Relaxed surfaces of YCoGaGe2 (I4mm)

Miller indices refer to the conventional cell with roughly a = 4.2 Å, c = 9.7 Å. A slab's termination, or an adsorbate's site, needn't be the most stable one. Unless it was free, the lattice is the bulk crystal's, which may come from another functional.

A (100) slab with H added as an adsorbate (8 Co, 8 Ga, 16 Ge, 1 H and 8 Y atoms), relaxed in RPBE with the first 20 atoms held:
41
Lattice="8.6062 0 0 0 9.8627 0 0 0 21.7547" pbc="T T F"
Ga 0 5.672 6.182
Ga 4.303 5.672 6.182
Ge 2.152 7.405 6.16
Ge 6.455 7.405 6.16
Ge 2.152 2.407 6.282
Ge 6.455 2.407 6.282
Co 0 3.309 6.59
Co 4.303 3.309 6.59
Y 0 0.013 6.694
Y 4.303 0.013 6.694
Ge 0 7.298 8.44
Ge 4.303 7.298 8.44
Co 2.152 8.285 8.412
Co 6.455 8.285 8.412
Y 2.152 4.884 8.462
Y 6.455 4.884 8.462
Ga 2.152 0.736 8.651
Ga 6.455 0.736 8.651
Ge 0 2.42 8.702
Ge 4.303 2.42 8.702
Ga 4.31 5.662 10.593
Ga 8.599 5.66 10.591
Ge 6.455 7.34 10.551
Ge 2.152 7.358 10.579
Ge 2.149 2.389 10.798
Ge 6.452 2.362 10.797
Y 4.31 9.808 10.782
Y 8.604 9.807 10.782
Co 4.3 3.344 10.854
Co 8.603 3.341 10.856
Y 2.151 4.96 12.545
Y 6.455 4.925 12.555
Co 6.456 8.225 12.664
Co 2.15 8.306 12.722
Ge 0.002 7.361 12.982
Ge 4.302 7.364 12.981
Ga 6.46 0.715 13.066
Ga 2.156 0.772 13.094
Ge 0.018 2.449 13.111
Ge 4.293 2.45 13.109
H 2.154 8.96 14.145

A (100) slab with H added as an adsorbate (8 Co, 8 Ga, 16 Ge, 1 H and 8 Y atoms), relaxed in RPBE with the first 20 atoms held:
41
Lattice="8.6062 0 0 0 9.8627 0 0 0 21.7547" pbc="T T F"
Ga 0 5.672 6.182
Ga 4.303 5.672 6.182
Ge 2.152 7.405 6.16
Ge 6.455 7.405 6.16
Ge 2.152 2.407 6.282
Ge 6.455 2.407 6.282
Co 0 3.309 6.59
Co 4.303 3.309 6.59
Y 0 0.013 6.694
Y 4.303 0.013 6.694
Ge 0 7.298 8.44
Ge 4.303 7.298 8.44
Co 2.152 8.285 8.412
Co 6.455 8.285 8.412
Y 2.152 4.884 8.462
Y 6.455 4.884 8.462
Ga 2.152 0.736 8.651
Ga 6.455 0.736 8.651
Ge 0 2.42 8.702
Ge 4.303 2.42 8.702
Ga 0 5.656 10.504
Ga 4.304 5.685 10.647
Ge 2.133 7.356 10.569
Ge 6.475 7.357 10.569
Ge 2.156 2.373 10.847
Ge 6.45 2.374 10.844
Co 0 3.358 10.822
Co 4.303 3.372 10.84
Y 0 9.828 10.763
Y 4.304 9.802 10.795
Y 2.029 4.998 12.603
Y 6.58 4.997 12.603
Co 2.163 8.204 12.688
Co 6.45 8.207 12.688
Ge 4.307 7.402 13.034
Ga 2.154 0.687 13.08
Ga 6.456 0.69 13.079
Ge 0.003 2.448 13.069
Ge 4.304 2.467 13.076
Ge 0.003 7.605 13.261
H 0 5.725 13.363

A (100) slab (8 Co, 8 Ga, 16 Ge and 8 Y atoms), relaxed in RPBE with the first 20 atoms held:
40
Lattice="8.6062 0 0 0 9.8627 0 0 0 21.7547" pbc="T T F"
Ga 0 5.672 6.182
Ga 4.303 5.672 6.182
Ge 2.152 7.405 6.16
Ge 6.455 7.405 6.16
Ge 2.152 2.407 6.282
Ge 6.455 2.407 6.282
Co 0 3.309 6.59
Co 4.303 3.309 6.59
Y 0 0.013 6.694
Y 4.303 0.013 6.694
Ge 0 7.298 8.44
Ge 4.303 7.298 8.44
Co 2.152 8.285 8.412
Co 6.455 8.285 8.412
Y 2.152 4.884 8.462
Y 6.455 4.884 8.462
Ga 2.152 0.736 8.651
Ga 6.455 0.736 8.651
Ge 0 2.42 8.702
Ge 4.303 2.42 8.702
Ga 0 5.672 10.608
Ga 4.303 5.672 10.608
Ge 2.152 7.352 10.556
Ge 6.455 7.352 10.556
Ge 2.151 2.375 10.809
Ge 6.454 2.375 10.808
Co -0.001 3.359 10.843
Co 4.302 3.359 10.843
Y 0.001 9.812 10.8
Y 4.303 9.813 10.8
Y 2.152 4.935 12.561
Y 6.455 4.934 12.561
Co 2.153 8.246 12.667
Co 6.457 8.245 12.667
Ge 0.002 7.346 12.988
Ge 4.305 7.347 12.989
Ga 2.153 0.753 13.077
Ga 6.457 0.752 13.071
Ge 0.002 2.478 13.1
Ge 4.304 2.478 13.1
